Relaxed point defects in Ba3TaAs3O (Pnma)

Each is one defect in a periodic cell, named by the atoms that it adds and removes. Nearby atoms may have rearranged, and its site needn't be the most stable one. Unless it was free, the lattice is the bulk crystal's, which may come from another functional.

Rh in place of one Ta atom (As24Ba24O8RhTa7, charge -2), loosely relaxed in r2SCAN+rVV10:
64
Lattice="6.7468 -11.1126 0 -6.7468 -11.1126 0 0 0 -13.4978" pbc="T T T"
Ta -4.448 -13.868 -12.857
Ta 2.298 -13.913 -12.858
O -2.582 -13.879 -12.796
O 4.165 -13.903 -12.796
As 1.642 -16.071 -11.858
As -5.105 -11.709 -11.858
As 1.633 -11.742 -11.896
As 1.638 -4.927 -11.89
Ba -1.678 -16.163 -11.758
Ba 5.069 -11.62 -11.755
Ba -1.682 -11.617 -11.725
As -1.769 -8.335 -11.675
Ba 1.587 -8.335 -11.746
As 4.976 -8.335 -11.733
Ba -1.68 -5.052 -11.726
Ba 1.622 -19.447 -11.65
As 1.635 -8.335 -8.609
As 1.623 -19.448 -8.468
Ba 1.688 -16.204 -8.461
Ba -5.057 -11.579 -8.46
Ba 1.694 -11.637 -8.483
Ba 1.694 -5.032 -8.482
As -1.736 -16.065 -8.411
As -1.73 -11.736 -8.381
As 5.013 -11.718 -8.407
Ba -1.66 -8.334 -8.356
Ba 4.92 -8.335 -8.436
As -1.731 -4.93 -8.383
O 0.782 -13.916 -7.463
O 0.784 -2.754 -7.461
Ta -1.084 -13.907 -7.393
Ta -1.082 -2.763 -7.391
Rh -4.899 -8.335 -6.155
Ta 1.702 -8.334 -6.079
O 3.711 -8.335 -6.073
O -0.281 -8.334 -6.008
Ba -1.765 -17.306 -5.079
As 1.746 -17.344 -5.146
As 1.729 -10.716 -5.061
Ba 4.983 -10.475 -5.078
As -5.002 -10.438 -5.144
As 1.73 -5.954 -5.061
Ba 1.817 -13.961 -4.993
As -1.595 -13.911 -5.001
Ba -4.93 -13.822 -4.99
Ba -1.521 -10.491 -5.045
Ba -1.522 -6.178 -5.044
As -1.593 -2.758 -4.999
Ba 1.727 -17.218 -1.805
As -4.949 -13.852 -1.762
Ba -1.558 -13.884 -1.797
As 1.8 -13.931 -1.764
Ba -5.016 -10.565 -1.804
Ba 1.733 -10.623 -1.784
Ba 1.731 -6.048 -1.783
Ba -1.557 -2.784 -1.796
As -1.596 -17.28 -1.636
As -1.59 -10.487 -1.595
As 5.161 -10.502 -1.633
As -1.594 -6.18 -1.596
O -4.129 -8.334 -0.677
O 2.63 -8.336 -0.739
Ta -2.259 -8.334 -0.589
Ta 4.492 -8.335 -0.646

Rh in place of one Ta atom (As24Ba24O8RhTa7), loosely relaxed in r2SCAN+rVV10:
64
Lattice="6.7468 -11.1126 0 -6.7468 -11.1126 0 0 0 -13.4978" pbc="T T T"
Ta -4.441 -13.871 -12.873
Ta 2.306 -13.911 -12.871
O -2.579 -13.88 -12.787
O 4.168 -13.901 -12.786
As 1.636 -16.077 -11.875
As -5.11 -11.704 -11.879
As 1.625 -11.746 -11.912
As 1.629 -4.924 -11.909
Ba -1.691 -16.166 -11.754
Ba 5.058 -11.615 -11.753
Ba 1.584 -8.336 -11.773
Ba 1.61 -19.449 -11.654
Ba -1.681 -11.621 -11.708
As -1.779 -8.333 -11.656
As 4.983 -8.334 -11.75
Ba -1.681 -5.046 -11.706
As 1.601 -8.335 -8.616
Ba 1.67 -16.178 -8.517
Ba -5.077 -11.606 -8.52
Ba 1.679 -11.644 -8.529
Ba 4.875 -8.333 -8.462
Ba 1.681 -5.026 -8.528
As 1.546 -19.449 -8.423
As -1.746 -16.059 -8.389
As 5 -11.723 -8.388
As -1.763 -11.73 -8.33
Ba -1.656 -8.332 -8.345
As -1.766 -4.936 -8.329
O 0.792 -13.919 -7.474
O 0.792 -2.751 -7.474
Ta -1.073 -13.909 -7.374
Ta -1.073 -2.76 -7.374
Rh 1.57 -19.45 -6.112
Ta 1.673 -8.335 -6.102
O 3.672 -8.337 -6.088
O -0.319 -8.334 -5.992
As 1.799 -17.4 -5.177
As -4.949 -10.387 -5.176
Ba -1.787 -17.344 -5.102
As 1.724 -10.711 -5.081
Ba 4.962 -10.436 -5.099
As 1.724 -5.96 -5.083
Ba -4.879 -13.878 -5.01
As -1.522 -13.942 -4.971
Ba 1.868 -13.909 -5.01
Ba -1.459 -10.514 -5.013
Ba -1.46 -6.153 -5.015
As -1.523 -2.725 -4.972
As -4.909 -13.852 -1.787
Ba -1.521 -13.891 -1.767
As 1.836 -13.932 -1.783
Ba 1.747 -10.628 -1.765
Ba 1.748 -6.042 -1.767
Ba -1.521 -2.775 -1.766
As -1.569 -17.291 -1.678
Ba 1.735 -17.205 -1.73
Ba -5.01 -10.579 -1.729
As 5.184 -10.489 -1.671
As -1.593 -10.487 -1.593
As -1.595 -6.18 -1.592
O 2.646 -8.335 -0.752
Ta 4.507 -8.334 -0.665
O -4.125 -8.335 -0.643
Ta -2.255 -8.334 -0.574

Rh in place of one Ta atom (As24Ba24O8RhTa7, charge +2, atomic moments summing to 1.1 μB), relaxed in r2SCAN+rVV10:
64
Lattice="6.7468 -11.1126 0 -6.7468 -11.1126 0 0 0 -13.4978" pbc="T T T"
Ta -4.472 -13.88 -12.898
Ta 2.274 -13.903 -12.899
O -2.615 -13.883 -12.775
O 4.132 -13.898 -12.775
As 1.587 -16.074 -11.922
As -5.158 -11.708 -11.923
As 1.582 -11.747 -11.922
As 1.581 -4.925 -11.926
Ba 1.529 -8.336 -11.776
Ba 1.541 -19.448 -11.743
Ba -1.742 -16.155 -11.722
Ba -1.723 -11.626 -11.705
Ba 5.007 -11.625 -11.722
As -1.838 -8.34 -11.667
As 4.942 -8.333 -11.695
Ba -1.726 -5.044 -11.705
Ba 1.619 -16.102 -8.592
Ba -5.129 -11.679 -8.593
Ba 1.637 -11.615 -8.551
Ba 1.637 -5.057 -8.552
As 1.512 -8.337 -8.544
Ba 4.831 -8.331 -8.458
As 1.502 -19.447 -8.443
Ba -1.823 -8.333 -8.449
As -1.79 -16.042 -8.336
As -1.832 -11.713 -8.289
As 4.959 -11.736 -8.332
As -1.832 -4.956 -8.291
O 0.759 -13.876 -7.48
O 0.76 -2.794 -7.482
Ta -1.103 -13.886 -7.357
Ta -1.102 -2.783 -7.358
Rh 0.999 -19.45 -6.174
Ta 1.117 -8.333 -6.126
O -0.919 -19.447 -6.043
O -0.741 -8.333 -5.996
As 1.803 -17.48 -5.276
As -4.943 -10.307 -5.277
As 1.787 -10.511 -5.166
As 1.788 -6.158 -5.163
Ba -1.673 -17.218 -4.983
Ba -4.857 -13.942 -5.045
Ba 1.89 -13.844 -5.045
Ba 5.075 -10.562 -4.982
As -1.496 -13.907 -4.935
Ba -1.565 -10.607 -4.929
Ba -1.567 -6.058 -4.929
As -1.493 -2.758 -4.936
As -4.885 -13.873 -1.827
As 1.863 -13.907 -1.828
Ba 1.736 -10.602 -1.766
Ba 1.738 -6.068 -1.766
Ba 1.727 -17.179 -1.727
Ba -1.496 -13.888 -1.714
Ba -5.019 -10.603 -1.727
Ba -1.496 -2.776 -1.714
As -1.575 -17.287 -1.611
As -1.598 -10.49 -1.584
As 5.176 -10.492 -1.614
As -1.6 -6.176 -1.582
O -4.145 -8.334 -0.686
O 2.637 -8.335 -0.717
Ta -2.28 -8.334 -0.595
Ta 4.499 -8.335 -0.621

Rh in place of one Ta atom (As24Ba24O8RhTa7, charge +4, atomic moments summing to 1.1 μB), relaxed in r2SCAN+rVV10:
64
Lattice="6.7468 -11.1126 0 -6.7468 -11.1126 0 0 0 -13.4978" pbc="T T T"
Ta -4.467 -13.879 -12.929
Ta 2.28 -13.906 -12.928
O -2.614 -13.881 -12.747
O 4.133 -13.9 -12.747
As 1.546 -16.065 -11.969
As 1.537 -11.758 -11.969
As -5.2 -11.722 -11.968
As 1.538 -4.917 -11.969
Ba 1.478 -19.45 -11.802
Ba 1.475 -8.338 -11.816
Ba -1.773 -16.153 -11.681
Ba 4.977 -11.629 -11.68
As 4.886 -8.335 -11.665
Ba -1.764 -11.633 -11.641
As -1.89 -8.333 -11.638
Ba -1.765 -5.034 -11.641
Ba 1.587 -16.096 -8.626
Ba -5.163 -11.685 -8.625
Ba 1.599 -11.618 -8.584
As 1.453 -8.34 -8.569
Ba 1.602 -5.055 -8.583
As 1.446 -19.449 -8.501
Ba -1.89 -8.332 -8.396
Ba 4.768 -8.331 -8.418
As -1.833 -16.024 -8.304
As 4.915 -11.75 -8.299
As -1.876 -11.712 -8.228
As -1.869 -4.955 -8.232
O 0.745 -13.872 -7.501
O 0.746 -2.798 -7.502
Ta -1.11 -13.882 -7.316
Ta -1.109 -2.784 -7.318
Rh 1.005 -19.45 -6.229
Ta 1.101 -8.333 -6.148
O -0.908 -19.447 -6.033
O -0.751 -8.333 -5.97
As 1.829 -17.5 -5.34
As -4.921 -10.287 -5.334
As 1.811 -10.498 -5.194
As 1.814 -6.172 -5.19
Ba -4.796 -13.944 -5.095
Ba 1.951 -13.843 -5.094
Ba -1.643 -17.225 -4.955
Ba 5.102 -10.554 -4.954
As -1.438 -13.92 -4.891
Ba -1.545 -10.617 -4.901
Ba -1.546 -6.048 -4.903
As -1.438 -2.744 -4.895
As -4.811 -13.874 -1.862
As 1.936 -13.913 -1.86
Ba 1.771 -17.183 -1.781
Ba -4.979 -10.601 -1.779
Ba 1.787 -10.609 -1.8
Ba 1.791 -6.062 -1.8
Ba -1.421 -13.893 -1.654
Ba -1.421 -2.77 -1.655
As -1.524 -17.307 -1.578
As -1.545 -10.468 -1.551
As 5.218 -10.472 -1.582
As -1.545 -6.194 -1.55
O -4.137 -8.334 -0.71
O 2.638 -8.336 -0.73
Ta -2.277 -8.332 -0.565
Ta 4.495 -8.334 -0.59

Rh in place of one Ta atom (As24Ba24O8RhTa7, charge -4), loosely relaxed in r2SCAN+rVV10:
64
Lattice="6.7468 -11.1126 0 -6.7468 -11.1126 0 0 0 -13.4978" pbc="T T T"
Ta -4.437 -13.885 -12.864
Ta 2.31 -13.899 -12.862
O -2.568 -13.887 -12.798
O 4.179 -13.895 -12.797
As 1.642 -16.055 -11.877
As -5.105 -11.728 -11.881
As 1.632 -11.72 -11.905
As 1.633 -4.949 -11.898
Ba -1.659 -16.171 -11.744
Ba -1.7 -11.608 -11.719
Ba 5.089 -11.611 -11.743
As -1.781 -8.334 -11.67
Ba 1.575 -8.335 -11.746
As 4.959 -8.335 -11.725
Ba -1.7 -5.061 -11.72
Ba 1.611 -19.449 -11.576
As 1.634 -8.335 -8.622
As 1.606 -19.447 -8.478
Ba 1.681 -11.633 -8.499
Ba 1.683 -5.038 -8.497
As -1.761 -16.057 -8.398
As -1.724 -11.73 -8.393
As 4.99 -11.722 -8.396
Ba 4.982 -8.333 -8.426
As -1.72 -4.937 -8.397
Ba 1.692 -16.284 -8.332
Ba -5.057 -11.498 -8.333
Ba -1.724 -8.333 -8.347
O 0.778 -13.895 -7.47
O 0.78 -2.775 -7.471
Ta -1.082 -13.897 -7.395
Ta -1.081 -2.772 -7.395
Rh -4.967 -8.335 -6.111
Ta 1.696 -8.334 -6.083
O 3.707 -8.336 -6.089
O -0.295 -8.334 -6.021
As 1.761 -17.231 -5.183
As -4.984 -10.553 -5.184
Ba -1.701 -17.323 -5.107
Ba -1.571 -10.489 -5.063
Ba 5.048 -10.458 -5.105
Ba -1.573 -6.178 -5.065
Ba 1.823 -13.965 -5.006
As -1.586 -13.905 -4.999
Ba -4.925 -13.822 -5.006
As 1.732 -10.691 -5.042
As 1.732 -5.979 -5.038
As -1.585 -2.762 -5
Ba 1.729 -17.224 -1.854
Ba -5.015 -10.559 -1.855
As -4.93 -13.865 -1.774
Ba -1.543 -13.881 -1.8
As 1.82 -13.919 -1.771
Ba 1.738 -10.623 -1.778
Ba 1.737 -6.047 -1.776
Ba -1.543 -2.785 -1.8
As -1.597 -17.275 -1.629
As -1.586 -10.493 -1.589
As 5.16 -10.504 -1.629
As -1.59 -6.175 -1.588
O -4.133 -8.335 -0.693
O 2.632 -8.336 -0.747
Ta -2.27 -8.335 -0.587
Ta 4.496 -8.335 -0.639

Rh in place of one Ta atom (As24Ba24O8RhTa7, charge -3, atomic moments summing to 0.6 μB), loosely relaxed in r2SCAN+rVV10:
64
Lattice="6.7468 -11.1126 0 -6.7468 -11.1126 0 0 0 -13.4978" pbc="T T T"
Ta -4.442 -13.875 -12.859
Ta 2.305 -13.908 -12.859
O -2.574 -13.883 -12.797
O 4.173 -13.899 -12.797
As 1.646 -16.056 -11.853
As -5.101 -11.724 -11.856
As 1.637 -11.73 -11.9
As 1.639 -4.937 -11.894
Ba -1.665 -16.165 -11.752
Ba 5.082 -11.618 -11.75
Ba -1.689 -11.616 -11.721
As -1.77 -8.335 -11.674
Ba 1.587 -8.335 -11.743
As 4.973 -8.335 -11.735
Ba -1.688 -5.053 -11.721
Ba 1.623 -19.447 -11.601
As 1.633 -8.334 -8.617
As 1.606 -19.447 -8.463
Ba 1.691 -11.63 -8.484
Ba 1.692 -5.038 -8.483
Ba 1.694 -16.243 -8.386
As -1.746 -16.06 -8.411
As -1.725 -11.729 -8.391
As 5.004 -11.724 -8.408
Ba -5.052 -11.54 -8.386
Ba -1.687 -8.335 -8.352
Ba 4.94 -8.335 -8.44
As -1.724 -4.939 -8.391
O 0.776 -13.9 -7.469
O 0.777 -2.77 -7.467
Ta -1.086 -13.9 -7.397
Ta -1.085 -2.77 -7.395
Rh -4.955 -8.336 -6.108
Ta 1.701 -8.334 -6.082
O 3.712 -8.336 -6.086
O -0.288 -8.334 -6.02
As 1.752 -17.254 -5.173
As -4.994 -10.528 -5.17
Ba -1.734 -17.304 -5.094
Ba -1.544 -10.495 -5.055
Ba 5.014 -10.477 -5.092
Ba -1.544 -6.173 -5.054
As -1.595 -13.906 -5.005
Ba 1.817 -13.948 -5
Ba -4.93 -13.835 -4.998
As 1.732 -10.694 -5.046
As 1.733 -5.974 -5.045
As -1.594 -2.762 -5.002
Ba 1.73 -17.22 -1.839
As -4.944 -13.86 -1.765
Ba -1.555 -13.886 -1.804
As 1.803 -13.927 -1.764
Ba -5.013 -10.564 -1.838
Ba 1.736 -10.623 -1.787
Ba 1.734 -6.049 -1.786
Ba -1.555 -2.782 -1.803
As -1.596 -17.28 -1.636
As -1.589 -10.487 -1.592
As 5.162 -10.501 -1.635
As -1.593 -6.18 -1.593
O -4.133 -8.334 -0.684
O 2.63 -8.336 -0.742
Ta -2.267 -8.334 -0.587
Ta 4.493 -8.335 -0.647

Rh in place of one Ta atom (As24Ba24O8RhTa7, charge -1, atomic moments summing to 0.7 μB), loosely relaxed in r2SCAN+rVV10:
64
Lattice="6.7468 -11.1126 0 -6.7468 -11.1126 0 0 0 -13.4978" pbc="T T T"
Ta -4.446 -13.871 -12.866
Ta 2.302 -13.913 -12.865
O -2.582 -13.88 -12.794
O 4.166 -13.901 -12.794
As 1.64 -16.076 -11.867
As -5.107 -11.707 -11.867
As 1.63 -11.745 -11.902
As 1.633 -4.926 -11.899
Ba -1.687 -16.166 -11.757
Ba 5.062 -11.615 -11.756
Ba 1.592 -8.337 -11.755
Ba -1.68 -11.619 -11.723
As -1.768 -8.333 -11.673
As 4.983 -8.333 -11.742
Ba -1.68 -5.05 -11.724
Ba 1.62 -19.449 -11.639
As 1.631 -8.335 -8.611
Ba 1.679 -16.196 -8.488
Ba -5.068 -11.588 -8.49
Ba 1.684 -11.639 -8.506
Ba 1.686 -5.032 -8.504
As 1.603 -19.449 -8.45
As -1.739 -16.06 -8.398
As -1.742 -11.735 -8.368
As 5.007 -11.722 -8.396
Ba -1.65 -8.332 -8.36
Ba 4.918 -8.333 -8.44
As -1.741 -4.931 -8.371
O 0.788 -13.918 -7.463
O 0.79 -2.753 -7.463
Ta -1.078 -13.905 -7.384
Ta -1.077 -2.764 -7.384
Rh -5.012 -8.334 -6.124
Ta 1.691 -8.334 -6.09
O 3.698 -8.336 -6.079
O -0.295 -8.334 -5.998
As 1.769 -17.372 -5.161
As -4.983 -10.409 -5.163
Ba -1.774 -17.33 -5.089
As 1.73 -10.71 -5.068
Ba 4.973 -10.451 -5.088
As 1.733 -5.959 -5.066
Ba -4.91 -13.864 -4.998
As -1.569 -13.922 -4.985
Ba 1.837 -13.921 -4.998
Ba -1.49 -10.499 -5.039
Ba -1.49 -6.168 -5.042
As -1.568 -2.745 -4.986
As -4.936 -13.853 -1.775
Ba -1.547 -13.886 -1.785
As 1.811 -13.932 -1.772
Ba 1.734 -10.625 -1.767
Ba 1.734 -6.047 -1.767
Ba -1.546 -2.781 -1.785
As -1.592 -17.278 -1.654
Ba 1.719 -17.212 -1.749
Ba -5.025 -10.571 -1.749
As 5.163 -10.502 -1.652
As -1.599 -10.488 -1.604
As -1.603 -6.181 -1.607
O -4.128 -8.335 -0.657
O 2.637 -8.336 -0.743
Ta 4.5 -8.335 -0.657
Ta -2.258 -8.335 -0.587

Rh in place of one Ta atom (As24Ba24O8RhTa7, charge +1, atomic moments summing to 2 μB), loosely relaxed in r2SCAN+rVV10:
64
Lattice="6.7468 -11.1126 0 -6.7468 -11.1126 0 0 0 -13.4978" pbc="T T T"
Ta -4.47 -13.873 -12.897
Ta 2.276 -13.894 -12.898
O -2.612 -13.878 -12.783
O 4.135 -13.888 -12.783
As 1.597 -16.068 -11.93
As -5.151 -11.702 -11.924
As 1.587 -11.737 -11.921
As 1.587 -4.92 -11.927
Ba 1.549 -8.328 -11.767
Ba 1.544 -19.442 -11.739
Ba -1.732 -16.156 -11.737
Ba -1.72 -11.62 -11.716
Ba 5.018 -11.612 -11.735
As -1.821 -8.327 -11.689
As 4.944 -8.329 -11.7
Ba -1.72 -5.033 -11.719
Ba 1.628 -16.103 -8.584
Ba -5.119 -11.649 -8.578
As 1.553 -19.433 -8.452
Ba 1.652 -11.602 -8.543
Ba -1.821 -8.32 -8.464
As 1.522 -8.321 -8.541
Ba 1.65 -5.042 -8.547
As -1.789 -16.016 -8.36
As 4.969 -11.733 -8.355
Ba 4.869 -8.319 -8.442
As -1.809 -11.695 -8.313
As -1.808 -4.944 -8.318
O 0.766 -13.866 -7.486
O 0.769 -2.777 -7.485
Ta -1.098 -13.869 -7.37
Ta -1.096 -2.773 -7.369
Rh 1.01 -19.429 -6.193
Ta 1.119 -8.321 -6.119
O -1.041 -19.433 -6.035
O -0.739 -8.322 -6.008
As 1.788 -17.446 -5.273
As -4.947 -10.292 -5.268
As 1.775 -10.502 -5.156
As 1.774 -6.142 -5.156
Ba -1.668 -17.229 -4.99
Ba -4.865 -13.926 -5.046
Ba 1.883 -13.836 -5.047
Ba -1.585 -10.595 -4.955
Ba 5.085 -10.525 -4.989
Ba -1.59 -6.047 -4.962
As -1.503 -13.888 -4.949
As -1.501 -2.754 -4.947
As -4.896 -13.86 -1.826
As 1.855 -13.904 -1.828
Ba 1.739 -10.596 -1.768
Ba 1.739 -6.059 -1.77
Ba 1.717 -17.184 -1.748
Ba -1.508 -13.891 -1.734
Ba -5.029 -10.585 -1.744
Ba -1.507 -2.759 -1.734
As -1.581 -17.274 -1.601
As -1.601 -10.491 -1.594
As 5.17 -10.489 -1.606
As -1.605 -6.165 -1.599
O -4.14 -8.327 -0.693
O 2.632 -8.328 -0.718
Ta -2.272 -8.328 -0.612
Ta 4.496 -8.327 -0.621

Rh in place of one Ta atom (As24Ba24O8RhTa7, charge +3, atomic moments summing to 0.7 μB), relaxed in r2SCAN+rVV10:
64
Lattice="6.7468 -11.1126 0 -6.7468 -11.1126 0 0 0 -13.4978" pbc="T T T"
Ta -4.475 -13.872 -12.915
Ta 2.273 -13.894 -12.915
O -2.619 -13.876 -12.772
O 4.128 -13.888 -12.772
As 1.57 -16.063 -11.951
As -5.182 -11.708 -11.946
As 1.562 -11.742 -11.942
As 1.563 -4.914 -11.948
Ba 1.511 -19.442 -11.771
Ba 1.499 -8.326 -11.803
Ba -1.756 -16.145 -11.71
Ba -1.744 -11.62 -11.686
Ba 4.995 -11.621 -11.705
As -1.867 -8.325 -11.661
As 4.918 -8.327 -11.694
Ba -1.741 -5.03 -11.689
Ba 1.607 -16.083 -8.612
Ba -5.141 -11.667 -8.61
Ba 1.623 -11.604 -8.569
As 1.489 -8.322 -8.56
Ba 1.624 -5.038 -8.571
As 1.475 -19.431 -8.465
Ba 4.81 -8.316 -8.451
Ba -1.857 -8.32 -8.432
As -1.806 -16.021 -8.332
As -1.846 -11.699 -8.277
As 4.942 -11.724 -8.324
As -1.846 -4.938 -8.282
O 0.751 -13.86 -7.492
O 0.751 -2.78 -7.494
Ta -1.108 -13.87 -7.348
Ta -1.108 -2.768 -7.349
Rh 0.997 -19.432 -6.193
Ta 1.109 -8.319 -6.141
O -0.915 -19.432 -6.041
O -0.747 -8.32 -5.995
As 1.802 -17.465 -5.307
As -4.94 -10.283 -5.303
As 1.788 -10.493 -5.181
As 1.786 -6.146 -5.178
Ba -4.839 -13.925 -5.069
Ba 1.909 -13.83 -5.069
Ba -1.671 -17.205 -4.984
Ba 5.079 -10.546 -4.98
As -1.482 -13.895 -4.927
Ba -1.565 -10.593 -4.921
Ba -1.569 -6.046 -4.924
As -1.478 -2.743 -4.928
Ba 1.736 -17.175 -1.755
As -4.865 -13.87 -1.845
As 1.884 -13.9 -1.845
Ba 1.749 -10.594 -1.785
Ba 1.75 -6.059 -1.787
Ba -1.474 -13.882 -1.696
Ba -5.011 -10.594 -1.748
Ba -1.471 -2.762 -1.696
As -1.565 -17.286 -1.611
As -1.584 -10.473 -1.576
As 5.186 -10.473 -1.612
As -1.586 -6.174 -1.576
O -4.145 -8.326 -0.699
O 2.634 -8.327 -0.729
Ta -2.281 -8.325 -0.587
Ta 4.494 -8.325 -0.618
